Relaxed structures from a DFT study of Hf on Rh's site at the 1/2⟨110⟩ 60° dislocation in Rh (Fm-3m)

They can include metastable forms and reference structures, such as a clean host or a free molecule. Learned potentials proposed many of the starting structures, and made any amorphous part.

The defect in the dipole's cell (HfRh629), relaxed in PBEsol with the first 426 atoms held:
630
Lattice="40.6923 0 -0.6684 1.2043 26.2167 0.6924 0 0 8.0214" pbc="T T T"
Rh 39.639 9.877 -0.299
Rh 22.783 5.244 -0.15
Rh 38.204 7.618 -0.202
Rh 35.098 9.699 -0.171
Rh 36.579 11.949 -0.233
Rh 33.527 14.043 -0.163
Rh 33.828 0.95 -0.06
Rh 30.61 3.037 -0.112
Rh 35.337 3.162 -0.056
Rh 27.461 5.187 -0.125
Rh 32.133 5.243 -0.098
Rh 36.815 5.379 -0.078
Rh 24.398 7.395 -0.107
Rh 29.011 7.377 -0.102
Rh 19.806 7.525 -0.113
Rh 33.62 7.463 -0.122
Rh 25.966 9.565 -0.075
Rh 30.534 9.587 -0.102
Rh 21.406 9.667 -0.066
Rh 32.038 11.811 -0.119
Rh 38.6 1.124 0.007
Rh 40.088 3.338 0.003
Rh 2.021 7.829 0.24
Rh 33.509 24.956 0.602
Rh 0.868 5.543 0.703
Rh 35.343 20.712 0.672
Rh 36.815 22.917 0.705
Rh 38.303 25.131 0.701
Rh 2.701 1.299 0.774
Rh 40.088 20.876 0.786
Rh 41.566 23.092 0.764
Rh 7.524 1.367 0.937
Rh 4.237 3.482 0.891
Rh 40.325 14.306 0.942
Rh 38.699 18.637 0.91
Rh 12.33 1.321 1.006
Rh 9.119 3.534 1.036
Rh 40.47 7.722 1.049
Rh 38.845 12.043 1.031
Rh 37.264 16.377 1.008
Rh 13.991 3.427 1.091
Rh 5.761 5.64 1.101
Rh 37.373 9.78 1.11
Rh 35.793 14.118 1.095
Rh 34.191 18.426 1.138
Rh 31.446 0.884 1.229
Rh 28.246 3.013 1.191
Rh 25.124 5.201 1.198
Rh 29.797 5.202 1.227
Rh 20.435 5.313 1.179
Rh 34.471 5.305 1.249
Rh 15.682 5.508 1.171
Rh 10.679 5.668 1.161
Rh 22.096 7.448 1.227
Rh 26.704 7.371 1.234
Rh 31.317 7.41 1.23
Rh 35.918 7.533 1.186
Rh 17.535 7.624 1.223
Rh 13.092 7.872 1.235
Rh 32.817 9.634 1.207
Rh 34.31 11.87 1.167
Rh 36.211 1.033 1.312
Rh 32.972 3.09 1.255
Rh 37.709 3.246 1.306
Rh 39.172 5.462 1.281
Rh 8.712 7.89 1.279
Rh 23.683 9.601 1.267
Rh 28.251 9.561 1.252
Rh 19.139 9.757 1.275
Rh 14.644 9.988 1.295
Rh 10.167 10.113 1.344
Rh 29.769 11.771 1.255
Rh 16.198 12.118 1.341
Rh 4.257 7.856 1.431
Rh 5.706 10.07 1.444
Rh 7.198 12.293 1.428
Rh 11.697 12.292 1.371
Rh 13.247 14.443 1.402
Rh 8.709 14.504 1.432
Rh 2.382 25.305 1.436
Rh 2.685 12.212 1.54
Rh 4.172 14.444 1.496
Rh 1.112 16.556 1.548
Rh 5.676 16.668 1.478
Rh 10.244 16.691 1.451
Rh 2.59 18.792 1.498
Rh 7.199 18.879 1.478
Rh 11.812 18.861 1.483
Rh 4.077 21.012 1.474
Rh 8.749 21.069 1.501
Rh 5.6 23.218 1.488
Rh 7.151 25.407 1.544
Rh 1.209 9.975 1.613
Rh 10.326 23.24 1.551
Rh 11.919 25.398 1.622
Rh 34.413 22.821 1.972
Rh 35.906 25.035 1.999
Rh 0.304 1.219 2.051
Rh 1.797 3.434 2.077
Rh 37.731 20.793 2.1
Rh 39.194 23.009 2.075
Rh 40.692 25.222 2.07
Rh 5.11 1.342 2.204
Rh 40.986 18.722 2.196
Rh 9.931 1.367 2.315
Rh 6.673 3.512 2.323
Rh 3.327 5.594 2.303
Rh 41.111 12.137 2.288
Rh 39.531 16.474 2.272
Rh 36.434 18.532 2.334
Rh 11.568 3.517 2.406
Rh 39.639 9.877 2.374
Rh 36.579 11.949 2.441
Rh 38.059 14.212 2.351
Rh 35.003 16.28 2.438
Rh 22.783 5.244 2.524
Rh 27.461 5.187 2.549
Rh 18.073 5.403 2.511
Rh 13.223 5.612 2.504
Rh 8.193 5.663 2.482
Rh 38.204 7.618 2.472
Rh 35.098 9.699 2.502
Rh 33.527 14.043 2.511
Rh 33.828 0.95 2.613
Rh 30.61 3.037 2.562
Rh 35.337 3.162 2.617
Rh 32.133 5.243 2.576
Rh 36.815 5.379 2.596
Rh 24.398 7.395 2.567
Rh 29.011 7.377 2.572
Rh 19.806 7.525 2.561
Rh 33.62 7.463 2.552
Rh 15.296 7.746 2.563
Rh 10.905 7.923 2.589
Rh 25.966 9.565 2.599
Rh 30.534 9.587 2.572
Rh 21.406 9.667 2.608
Rh 16.886 9.868 2.619
Rh 32.038 11.811 2.554
Rh 38.6 1.124 2.681
Rh 40.088 3.338 2.677
Rh 6.492 7.859 2.666
Rh 7.936 10.096 2.723
Rh 12.404 10.082 2.652
Rh 13.949 12.223 2.691
Rh 9.446 12.31 2.731
Rh 4.946 12.263 2.812
Rh 6.442 14.485 2.795
Rh 10.978 14.492 2.751
Rh 3.393 16.621 2.843
Rh 7.96 16.694 2.798
Rh 12.528 16.655 2.783
Rh 4.893 18.845 2.82
Rh 9.506 18.885 2.816
Rh 1.739 20.95 2.801
Rh 6.413 21.054 2.822
Rh 3.238 23.165 2.794
Rh 4.764 25.371 2.82
Rh 2.021 7.829 2.913
Rh 3.464 10.04 2.855
Rh 1.901 14.385 2.884
Rh 11.086 21.055 2.852
Rh 7.963 23.243 2.859
Rh 12.687 23.206 2.908
Rh 9.538 25.418 2.928
Rh 35.343 20.712 3.346
Rh 33.509 24.956 3.276
Rh 2.701 1.299 3.447
Rh 0.868 5.543 3.376
Rh 36.815 22.917 3.379
Rh 41.566 23.092 3.438
Rh 38.303 25.131 3.375
Rh 40.088 20.876 3.459
Rh 7.524 1.367 3.611
Rh 4.237 3.482 3.565
Rh 40.325 14.306 3.616
Rh 38.699 18.637 3.584
Rh 12.33 1.321 3.679
Rh 9.119 3.534 3.71
Rh 40.47 7.722 3.722
Rh 38.845 12.043 3.705
Rh 37.264 16.377 3.682
Rh 13.991 3.427 3.765
Rh 15.682 5.508 3.845
Rh 5.761 5.64 3.775
Rh 10.679 5.668 3.835
Rh 37.373 9.78 3.784
Rh 34.31 11.87 3.84
Rh 35.793 14.118 3.769
Rh 34.191 18.426 3.811
Rh 31.446 0.884 3.903
Rh 28.247 3.013 3.864
Rh 32.972 3.09 3.929
Rh 25.124 5.201 3.871
Rh 29.797 5.202 3.901
Rh 20.435 5.313 3.852
Rh 34.471 5.305 3.923
Rh 22.096 7.448 3.901
Rh 26.704 7.371 3.908
Rh 31.317 7.41 3.904
Rh 35.918 7.533 3.86
Rh 17.535 7.624 3.897
Rh 13.092 7.872 3.909
Rh 23.683 9.601 3.941
Rh 28.251 9.561 3.926
Rh 32.817 9.634 3.881
Rh 19.139 9.757 3.949
Rh 29.769 11.771 3.929
Rh 36.211 1.033 3.985
Rh 37.709 3.246 3.98
Rh 39.172 5.462 3.955
Rh 8.712 7.89 3.953
Rh 14.644 9.988 3.969
Rh 10.167 10.113 4.018
Rh 16.198 12.118 4.015
Rh 11.697 12.292 4.044
Rh 4.257 7.856 4.105
Rh 5.706 10.07 4.117
Rh 7.198 12.293 4.102
Rh 13.247 14.443 4.076
Rh 8.709 14.504 4.106
Rh 10.244 16.691 4.125
Rh 4.077 21.012 4.148
Rh 2.382 25.305 4.11
Rh 2.685 12.212 4.213
Rh 4.172 14.444 4.17
Rh 1.112 16.556 4.222
Rh 5.676 16.668 4.152
Rh 2.59 18.792 4.172
Rh 7.199 18.879 4.152
Rh 11.812 18.861 4.156
Rh 8.749 21.069 4.175
Rh 5.6 23.218 4.161
Rh 10.326 23.24 4.225
Rh 7.151 25.407 4.217
Rh 1.209 9.975 4.286
Rh 11.919 25.398 4.295
Rh 34.413 22.821 4.646
Rh 0.304 1.219 4.725
Rh 39.194 23.009 4.749
Rh 35.906 25.035 4.672
Rh 40.692 25.222 4.744
Rh 1.797 3.434 4.751
Rh 37.731 20.793 4.774
Rh 5.11 1.342 4.877
Rh 39.531 16.474 4.946
Rh 40.986 18.722 4.87
Rh 9.931 1.367 4.989
Rh 6.672 3.512 4.996
Rh 3.327 5.594 4.977
Rh 39.639 9.877 5.048
Rh 41.111 12.137 4.962
Rh 38.059 14.212 5.025
Rh 36.434 18.532 5.008
Rh 11.568 3.517 5.079
Rh 38.204 7.618 5.146
Rh 36.579 11.949 5.114
Rh 35.003 16.28 5.112
Rh 30.61 3.037 5.236
Rh 22.783 5.244 5.198
Rh 27.461 5.187 5.223
Rh 32.133 5.243 5.25
Rh 18.073 5.403 5.184
Rh 13.223 5.612 5.177
Rh 8.193 5.663 5.156
Rh 24.398 7.395 5.241
Rh 29.011 7.377 5.246
Rh 19.806 7.525 5.234
Rh 33.62 7.463 5.226
Rh 15.296 7.746 5.237
Rh 30.534 9.587 5.246
Rh 35.098 9.699 5.176
Rh 32.038 11.811 5.228
Rh 33.527 14.043 5.185
Rh 33.828 0.95 5.287
Rh 35.337 3.162 5.291
Rh 40.088 3.338 5.35
Rh 36.815 5.379 5.27
Rh 6.492 7.859 5.34
Rh 10.905 7.923 5.263
Rh 25.966 9.565 5.272
Rh 21.406 9.667 5.282
Rh 16.886 9.868 5.293
Rh 12.404 10.082 5.325
Rh 38.6 1.124 5.354
Rh 7.936 10.096 5.397
Rh 13.949 12.223 5.365
Rh 9.446 12.31 5.404
Rh 10.978 14.492 5.425
Rh 3.464 10.04 5.529
Rh 4.946 12.263 5.486
Rh 6.442 14.485 5.469
Rh 3.393 16.621 5.517
Rh 7.96 16.694 5.472
Rh 12.528 16.655 5.456
Rh 4.893 18.845 5.494
Rh 9.506 18.885 5.49
Rh 1.739 20.95 5.475
Rh 6.413 21.054 5.496
Rh 11.086 21.055 5.526
Rh 3.238 23.165 5.468
Rh 7.963 23.243 5.533
Rh 4.764 25.371 5.494
Rh 2.021 7.829 5.587
Rh 1.901 14.385 5.557
Rh 12.687 23.206 5.582
Rh 9.538 25.418 5.602
Rh 33.509 24.956 5.95
Rh 0.868 5.543 6.05
Rh 35.343 20.712 6.02
Rh 38.303 25.131 6.049
Rh 2.701 1.299 6.121
Rh 40.088 20.876 6.133
Rh 36.815 22.917 6.052
Rh 41.566 23.092 6.112
Rh 4.237 3.482 6.239
Rh 7.524 1.367 6.284
Rh 40.325 14.306 6.29
Rh 38.699 18.637 6.258
Rh 12.33 1.321 6.353
Rh 13.991 3.427 6.438
Rh 9.119 3.534 6.383
Rh 5.761 5.64 6.449
Rh 40.47 7.722 6.396
Rh 38.845 12.043 6.378
Rh 35.793 14.118 6.442
Rh 37.264 16.377 6.356
Rh 28.247 3.013 6.538
Rh 25.124 5.201 6.545
Rh 20.435 5.313 6.526
Rh 15.682 5.508 6.518
Rh 10.679 5.668 6.509
Rh 35.918 7.533 6.533
Rh 37.373 9.78 6.457
Rh 34.31 11.87 6.514
Rh 34.191 18.426 6.485
Rh 31.446 0.884 6.576
Rh 32.972 3.09 6.603
Rh 29.797 5.202 6.575
Rh 34.471 5.305 6.596
Rh 39.172 5.462 6.629
Rh 22.096 7.448 6.574
Rh 26.704 7.371 6.581
Rh 31.317 7.41 6.577
Rh 17.535 7.624 6.571
Rh 8.712 7.89 6.627
Rh 13.092 7.872 6.583
Rh 23.683 9.601 6.614
Rh 28.251 9.561 6.599
Rh 32.817 9.634 6.554
Rh 19.139 9.757 6.622
Rh 14.644 9.988 6.643
Rh 29.769 11.771 6.602
Rh 36.211 1.033 6.659
Rh 37.709 3.246 6.654
Rh 10.167 10.113 6.691
Rh 16.198 12.118 6.689
Rh 11.697 12.292 6.718
Rh 4.257 7.856 6.778
Rh 5.706 10.071 6.791
Rh 7.198 12.293 6.775
Rh 4.172 14.444 6.843
Rh 13.247 14.443 6.75
Rh 8.709 14.504 6.78
Rh 5.676 16.668 6.826
Rh 10.244 16.691 6.799
Rh 2.59 18.792 6.846
Rh 7.199 18.879 6.826
Rh 11.812 18.861 6.83
Rh 4.077 21.012 6.821
Rh 8.749 21.069 6.848
Rh 5.6 23.218 6.835
Rh 2.382 25.305 6.784
Rh 2.685 12.212 6.887
Rh 1.112 16.556 6.895
Rh 10.326 23.24 6.898
Rh 7.151 25.407 6.891
Rh 1.209 9.975 6.96
Rh 11.919 25.398 6.969
Rh 34.413 22.821 7.319
Rh 35.906 25.035 7.346
Rh 0.304 1.219 7.398
Rh 1.797 3.434 7.424
Rh 37.731 20.793 7.447
Rh 39.194 23.009 7.422
Rh 40.692 25.222 7.417
Rh 40.986 18.722 7.544
Rh 5.11 1.342 7.551
Rh 41.111 12.137 7.635
Rh 39.531 16.474 7.62
Rh 9.931 1.367 7.662
Rh 6.672 3.512 7.67
Rh 3.327 5.594 7.651
Rh 38.059 14.212 7.698
Rh 36.434 18.532 7.681
Rh 11.568 3.517 7.753
Rh 8.193 5.663 7.829
Rh 35.003 16.28 7.785
Rh 18.073 5.403 7.858
Rh 13.223 5.612 7.851
Rh 15.296 7.746 7.911
Rh 10.905 7.924 7.936
Rh 6.492 7.859 8.014
Rh 16.886 9.868 7.967
Rh 12.404 10.082 7.999
Rh 13.949 12.223 8.038
Rh 7.936 10.096 8.07
Rh 9.446 12.31 8.078
Rh 6.442 14.485 8.143
Rh 10.978 14.492 8.1
Rh 7.96 16.694 8.146
Rh 12.528 16.655 8.131
Rh 1.739 20.95 8.149
Rh 3.238 23.165 8.142
Rh 3.464 10.04 8.202
Rh 4.946 12.263 8.16
Rh 1.901 14.385 8.232
Rh 3.393 16.621 8.191
Rh 4.893 18.845 8.168
Rh 9.506 18.885 8.164
Rh 6.413 21.054 8.171
Rh 11.086 21.055 8.2
Rh 7.963 23.243 8.207
Rh 4.764 25.371 8.168
Rh 12.687 23.206 8.256
Rh 9.538 25.418 8.276
Rh 19.525 1.01 -0.282
Rh 24.293 0.862 -0.24
Rh 29.066 0.854 -0.164
Rh 25.887 3.019 -0.173
Rh 21.158 3.115 -0.209
Rh 27.502 11.753 -0.057
Rh 29.012 13.966 -0.053
Rh 22.964 11.807 -0.028
Rh 24.515 13.952 0
Rh 26.034 16.154 0.027
Rh 27.484 18.38 0.097
Rh 23.091 18.306 0.166
Rh 25.618 20.6 0.236
Rh 30.47 20.616 0.284
Rh 22.221 22.834 0.299
Rh 27.124 22.735 0.354
Rh 23.891 24.934 0.375
Rh 31.985 22.775 0.493
Rh 28.706 24.899 0.451
Rh 17.129 1.118 1.041
Rh 26.676 0.841 1.127
Rh 21.915 0.918 1.073
Rh 23.524 3.051 1.144
Rh 18.782 3.204 1.117
Rh 31.265 13.992 1.236
Rh 32.745 16.214 1.194
Rh 25.235 11.76 1.298
Rh 20.697 11.889 1.319
Rh 26.764 13.95 1.316
Rh 28.269 16.166 1.322
Rh 22.256 14.014 1.357
Rh 17.761 14.251 1.383
Rh 23.811 16.124 1.403
Rh 19.319 16.383 1.429
Rh 14.802 16.588 1.442
Rh 29.716 18.393 1.379
Rh 25.284 18.341 1.46
Rh 20.906 18.509 1.484
Rh 16.398 18.729 1.488
Rh 23.014 20.613 1.53
Rh 13.426 21.012 1.527
Rh 28.077 20.598 1.582
Rh 18.109 20.853 1.55
Rh 24.647 22.726 1.646
Rh 19.824 22.938 1.613
Rh 15.052 23.143 1.586
Rh 29.564 22.755 1.739
Rh 26.288 24.889 1.743
Rh 21.473 25.044 1.704
Rh 16.687 25.248 1.658
Rh 32.892 20.659 1.757
Rh 31.11 24.918 1.852
Rh 24.293 0.858 2.432
Rh 19.526 1.007 2.394
Rh 14.731 1.227 2.364
Rh 16.392 3.313 2.442
Rh 29.063 0.852 2.509
Rh 25.885 3.018 2.501
Rh 21.157 3.117 2.465
Rh 22.964 11.805 2.647
Rh 27.503 11.754 2.617
Rh 29.012 13.965 2.62
Rh 30.502 16.184 2.604
Rh 31.953 18.395 2.617
Rh 18.444 11.998 2.666
Rh 24.515 13.953 2.678
Rh 20.007 14.131 2.707
Rh 15.508 14.359 2.73
Rh 26.044 16.149 2.703
Rh 21.56 16.254 2.751
Rh 17.068 16.497 2.774
Rh 23.106 18.352 2.814
Rh 27.49 18.377 2.77
Rh 18.668 18.63 2.827
Rh 14.11 18.807 2.823
Rh 25.586 20.589 2.89
Rh 20.525 20.744 2.88
Rh 15.771 20.944 2.872
Rh 17.429 23.054 2.936
Rh 30.473 20.616 2.958
Rh 27.116 22.726 3.026
Rh 22.226 22.815 2.963
Rh 19.076 25.14 3.012
Rh 14.3 25.339 2.98
Rh 23.884 24.927 3.05
Rh 28.697 24.895 3.121
Rh 31.989 22.777 3.166
Rh 21.915 0.918 3.748
Rh 17.129 1.117 3.717
Rh 26.676 0.841 3.799
Rh 23.524 3.051 3.817
Rh 18.781 3.205 3.788
Rh 31.265 13.992 3.91
Rh 32.745 16.214 3.868
Rh 25.235 11.76 3.97
Rh 20.698 11.89 3.992
Rh 26.764 13.95 3.992
Rh 22.256 14.017 4.031
Rh 28.269 16.166 3.999
Rh 17.761 14.251 4.056
Rh 23.812 16.13 4.055
Rh 19.318 16.383 4.103
Rh 14.802 16.588 4.116
Rh 25.285 18.342 4.135
Rh 29.717 18.393 4.056
Rh 20.905 18.509 4.164
Rh 16.397 18.728 4.163
Rh 23.017 20.613 4.23
Rh 28.081 20.596 4.24
Rh 18.109 20.851 4.205
Rh 13.426 21.012 4.199
Rh 24.649 22.728 4.329
Rh 19.824 22.937 4.28
Rh 15.052 23.142 4.261
Rh 16.687 25.248 4.334
Rh 32.893 20.659 4.43
Rh 29.566 22.755 4.413
Rh 26.286 24.89 4.418
Rh 21.47 25.047 4.355
Rh 31.112 24.919 4.525
Rh 14.732 1.227 5.038
Rh 24.293 0.862 5.105
Rh 19.524 1.011 5.07
Rh 21.158 3.115 5.139
Rh 16.393 3.313 5.116
Rh 29.067 0.855 5.183
Rh 25.886 3.019 5.174
Rh 22.964 11.807 5.32
Rh 27.502 11.753 5.291
Rh 18.443 11.995 5.339
Rh 29.012 13.966 5.294
Rh 30.502 16.185 5.279
Rh 31.952 18.395 5.291
Rh 24.514 13.952 5.353
Rh 20.005 14.125 5.381
Rh 15.508 14.359 5.403
Rh 21.554 16.24 5.425
Rh 26.035 16.153 5.38
Rh 17.066 16.497 5.447
Rh 23.093 18.302 5.448
Rh 27.484 18.383 5.446
Rh 18.67 18.631 5.5
Rh 14.111 18.808 5.497
Rh 25.625 20.601 5.546
Rh 15.769 20.944 5.547
Rh 30.47 20.616 5.632
Rh 20.505 20.744 5.551
Rh 22.222 22.834 5.636
Rh 17.432 23.049 5.61
Rh 27.132 22.739 5.697
Rh 23.889 24.934 5.724
Rh 19.084 25.137 5.685
Rh 14.3 25.339 5.654
Rh 31.983 22.775 5.84
Rh 28.709 24.9 5.793
Rh 21.913 0.914 6.422
Rh 17.131 1.116 6.39
Rh 26.681 0.845 6.473
Rh 23.524 3.051 6.491
Rh 18.782 3.206 6.464
Rh 32.746 16.214 6.542
Rh 25.235 11.76 6.645
Rh 31.265 13.992 6.584
Rh 20.698 11.891 6.667
Rh 26.764 13.95 6.665
Rh 22.257 14.021 6.705
Rh 17.76 14.249 6.73
Rh 23.802 16.159 6.743
Rh 28.267 16.166 6.672
Rh 29.713 18.398 6.73
Rh 19.311 16.37 6.775
Rh 14.803 16.589 6.79
Rh 25.272 18.377 6.811
Rh 20.91 18.503 6.834
Rh 16.403 18.732 6.836
Hf 23.074 20.608 6.888
Rh 28.043 20.6 6.922
Rh 18.137 20.852 6.888
Rh 13.425 21.012 6.874
Rh 15.054 23.142 6.934
Rh 24.704 22.763 7.004
Rh 19.835 22.936 6.956
Rh 21.486 25.027 7.039
Rh 16.688 25.247 7.007
Rh 32.892 20.66 7.104
Rh 29.555 22.75 7.086
Rh 26.329 24.924 7.095
Rh 31.109 24.917 7.2
Rh 14.732 1.228 7.711
Rh 16.393 3.313 7.789
Rh 18.443 11.995 8.013
Rh 30.502 16.185 7.951
Rh 31.952 18.396 7.964
Rh 20.006 14.124 8.055
Rh 15.508 14.359 8.077
Rh 21.553 16.238 8.097
Rh 17.067 16.497 8.122
Rh 18.67 18.631 8.175
Rh 14.112 18.808 8.171
Rh 20.508 20.745 8.232
Rh 15.77 20.943 8.217
Rh 17.433 23.049 8.282
Rh 14.3 25.339 8.327
Rh 19.085 25.137 8.359
